Relaxed structures: Fm-3m CoSi2(111) on I4/mcm Fe2B(101)

7 cells of CoSi2(111) on 5 of Fe2B(101), with [1-21] along [10-1]; the film is strained by +1.7% and −3.3% in the plane and +1.0% along its normal. The learned potential PET-MAD placed the film on the substrate, for up to three pairs of terminations. DFT then relaxed up to 6 Å on each side of the interface, with the rest of the substrate held and the rest of the film rigid, and the same atoms of each slab alone.

The interface (35 B, 28 Co, 70 Fe and 56 Si atoms), relaxed in r2SCAN+rVV10:
189
Lattice="5.2391 4.028 0 -10.3618 8.0561 0 0 0 35.84" pbc="T T F"
Fe -2.423 3.475 6.724
Fe 1.745 3.475 6.724
Fe -5.52 7.503 6.724
Fe -1.352 7.503 6.724
Fe -4.449 11.532 6.724
B 1.723 1.325 6.994
B -5.542 5.353 6.994
B -1.374 5.353 6.994
B 2.794 5.353 6.994
B -4.471 9.381 6.994
Fe -0.361 1.857 7.264
Fe -3.458 5.885 7.264
Fe 0.71 5.885 7.264
Fe -6.555 9.913 7.264
Fe -2.387 9.913 7.264
Fe -4.529 3.998 8.349
Fe -0.361 3.998 8.349
Fe 3.807 3.998 8.349
Fe -7.626 8.025 8.349
Fe -3.458 8.025 8.349
B 0.652 0.501 8.618
B -2.445 4.529 8.618
B 1.723 4.529 8.618
B -5.542 8.557 8.618
B -1.374 8.557 8.618
Fe -2.467 2.379 8.888
Fe 1.701 2.379 8.888
Fe -5.564 6.407 8.888
Fe -1.395 6.407 8.888
Fe -4.492 10.435 8.888
Fe -0.398 1.828 9.973
Fe -3.494 5.856 9.973
Fe 0.673 5.856 9.973
Fe -6.591 9.884 9.973
Fe -2.423 9.884 9.973
B -3.516 3.706 10.243
B 0.652 3.706 10.243
B 4.82 3.706 10.243
B -6.613 7.734 10.243
B -2.445 7.734 10.243
Fe -1.432 4.238 10.512
Fe 2.736 4.238 10.512
Fe -8.697 8.266 10.512
Fe -4.529 8.266 10.512
Fe -0.361 8.266 10.512
Fe -2.503 2.35 11.598
Fe 1.665 2.351 11.598
Fe -5.6 6.379 11.598
Fe -1.432 6.378 11.598
Fe -4.529 10.406 11.598
B -0.419 2.882 11.867
B 3.749 2.882 11.867
B -7.684 6.91 11.867
B -3.516 6.91 11.867
B 0.652 6.91 11.867
Fe -0.429 0.723 12.129
Fe -3.529 4.757 12.125
Fe 0.641 4.752 12.124
Fe -6.623 8.783 12.129
Fe -2.46 8.783 12.13
Fe -1.469 4.226 13.218
Fe 2.705 4.23 13.227
Fe -8.724 8.265 13.234
Fe -4.552 8.276 13.243
Fe -0.393 8.272 13.226
B -1.448 2.086 13.43
B 2.722 2.093 13.445
B -4.545 6.134 13.436
B -0.383 6.129 13.419
B -3.467 10.159 13.445
Fe 0.616 2.585 13.779
Fe -6.639 6.628 13.776
Fe -2.483 6.631 13.778
Fe 1.687 6.63 13.768
Fe -5.565 10.656 13.788
Fe -0.521 0.72 14.836
Fe 0.535 4.743 14.77
Fe -3.635 4.754 14.799
Fe -6.673 8.785 14.81
Fe -2.526 8.79 14.833
B -1.556 5.235 15.131
B 1.546 1.225 15.164
B -5.684 5.268 15.172
B 2.591 5.256 15.157
B -4.588 9.287 15.212
Fe -0.454 7.119 15.348
Fe -1.51 3.041 15.383
Fe 2.654 3.081 15.399
Fe -8.724 7.133 15.401
Fe -4.569 7.13 15.399
B -2.525 4.464 16.498
B 1.583 4.528 16.531
Fe -6.644 6.675 16.544
Fe 1.58 6.656 16.549
Fe -5.564 10.665 16.547
Fe 0.559 2.595 16.608
Fe -2.553 6.605 16.569
B -5.554 8.602 16.645
B -1.419 8.611 16.592
B 0.573 0.473 16.653
Fe -0.48 4.863 16.93
Fe -7.657 9.042 16.927
Fe 3.653 4.822 16.985
Fe -4.586 4.996 17.068
Fe -3.4 9.009 17.089
Si -0.616 7.133 17.803
Si -8.582 7.128 18.083
Si -4.771 7.311 18.097
Si -2.393 4.831 18.523
Si -6.921 10.681 18.497
Si 1.349 5.33 18.557
Si -0.309 1.882 18.686
Co -6.401 5.952 18.983
Co -4.935 9.617 18.95
Co -2.643 7.046 19.097
Co -8.586 9.175 19.144
Co -4.178 3.54 19.183
Co -0.414 4.046 19.265
Co 3.276 4.617 19.407
Si -6.609 8.256 19.862
Si -4.348 5.65 19.985
Si -2.958 9.058 20.017
Si -5.05 11.812 19.978
Si -2.193 2.759 20.062
Si 1.564 3.247 20.076
Si -0.665 6.186 20.08
Si -6.432 6.261 21.383
Si -4.95 9.712 21.357
Si -4.194 3.48 21.514
Si -2.686 6.949 21.465
Si -8.602 9.167 21.475
Si -0.456 4.033 21.562
Si 3.268 4.59 21.632
Co -4.408 5.629 22.246
Co -6.587 8.391 22.192
Co -2.198 2.725 22.319
Co 1.54 3.238 22.329
Co -0.69 6.201 22.296
Co -2.932 9.077 22.265
Co -5.055 11.828 22.26
Si -0.18 1.909 23.064
Si -2.405 4.87 23.078
Si 1.32 5.411 23.078
Si -8.285 7.155 23.098
Si -4.592 7.737 23.093
Si -0.892 8.341 23.075
Si -6.792 10.529 23.061
Si -2.17 2.709 24.582
Si 1.555 3.285 24.582
Si -4.382 5.587 24.582
Si -0.657 6.162 24.582
Si -6.594 8.464 24.582
Si -2.869 9.039 24.582
Si -5.081 11.916 24.582
Co -0.153 1.972 25.377
Co -2.365 4.849 25.377
Co 1.361 5.425 25.377
Co -8.303 7.151 25.377
Co -4.577 7.726 25.377
Co -0.852 8.302 25.377
Co -6.789 10.603 25.377
Si -4.08 3.53 26.174
Si -0.355 4.105 26.174
Si 3.371 4.68 26.174
Si -6.292 6.407 26.174
Si -2.567 6.982 26.174
Si -8.504 9.284 26.174
Si -4.779 9.859 26.174
Si -0.159 1.969 27.674
Si -2.371 4.846 27.674
Si 1.355 5.421 27.674
Si -8.309 7.147 27.674
Si -4.583 7.723 27.674
Si -0.857 8.298 27.674
Si -6.795 10.6 27.674
Co -4.092 3.523 28.477
Co -0.366 4.098 28.477
Co 3.359 4.674 28.477
Co -6.304 6.4 28.477
Co -2.578 6.975 28.477
Co -8.516 9.277 28.477
Co -4.79 9.853 28.477
Si -2.086 2.777 29.114
Si 1.639 3.353 29.114
Si -4.299 5.655 29.114
Si -0.573 6.23 29.114
Si -6.511 8.532 29.114
Si -2.785 9.107 29.114
Si -4.997 11.984 29.114

The strained slab of Fm-3m CoSi2(111) alone (28 Co and 56 Si atoms), relaxed in r2SCAN+rVV10:
84
Lattice="5.2391 4.028 0 -10.3618 8.0561 0 0 0 24" pbc="T T F"
Si -0.284 1.92 6.677
Si -2.496 4.797 6.677
Si 1.229 5.373 6.677
Si -8.434 7.099 6.677
Si -4.708 7.674 6.677
Si -0.983 8.25 6.677
Si -6.92 10.552 6.677
Co -4.214 3.478 7.366
Co -0.488 4.053 7.366
Co 3.238 4.628 7.366
Co -6.426 6.355 7.366
Co -2.7 6.93 7.366
Co -8.638 9.232 7.366
Co -4.912 9.807 7.366
Si -2.205 2.732 8.154
Si 1.52 3.307 8.154
Si -4.418 5.609 8.154
Si -0.692 6.185 8.154
Si -6.63 8.486 8.154
Si -2.904 9.062 8.154
Si -5.116 11.939 8.154
Si -4.216 3.47 9.654
Si -0.49 4.045 9.654
Si 3.236 4.621 9.654
Si -6.428 6.347 9.654
Si -2.702 6.923 9.654
Si -8.64 9.224 9.654
Si -4.914 9.8 9.654
Co -2.204 2.729 10.458
Co 1.522 3.304 10.458
Co -4.416 5.606 10.458
Co -0.69 6.181 10.458
Co -6.628 8.483 10.458
Co -2.902 9.058 10.458
Co -5.114 11.935 10.458
Si -0.189 1.99 11.234
Si -2.401 4.868 11.234
Si 1.324 5.443 11.234
Si -8.339 7.169 11.234
Si -4.613 7.745 11.234
Si -0.888 8.32 11.234
Si -6.825 10.622 11.234
Si -2.179 2.736 12.75
Si 1.547 3.311 12.75
Si -4.391 5.613 12.75
Si -0.665 6.188 12.75
Si -6.603 8.49 12.75
Si -2.877 9.065 12.75
Si -5.089 11.943 12.75
Co -0.161 1.998 13.544
Co -2.373 4.875 13.544
Co 1.352 5.451 13.544
Co -8.311 7.177 13.544
Co -4.585 7.753 13.544
Co -0.86 8.328 13.544
Co -6.798 10.63 13.544
Si -4.089 3.556 14.342
Si -0.363 4.131 14.342
Si 3.363 4.707 14.342
Si -6.301 6.433 14.342
Si -2.575 7.008 14.342
Si -8.513 9.31 14.342
Si -4.787 9.886 14.342
Si -0.167 1.995 15.842
Si -2.379 4.872 15.842
Si 1.346 5.447 15.842
Si -8.317 7.174 15.842
Si -4.591 7.749 15.842
Si -0.866 8.325 15.842
Si -6.803 10.626 15.842
Co -4.1 3.549 16.645
Co -0.375 4.125 16.645
Co 3.351 4.7 16.645
Co -6.312 6.426 16.645
Co -2.587 7.002 16.645
Co -8.524 9.303 16.645
Co -4.799 9.879 16.645
Si -2.095 2.804 17.282
Si 1.631 3.379 17.282
Si -4.307 5.681 17.282
Si -0.581 6.256 17.282
Si -10.244 7.983 17.282
Si -6.519 8.558 17.282
Si -2.793 9.133 17.282
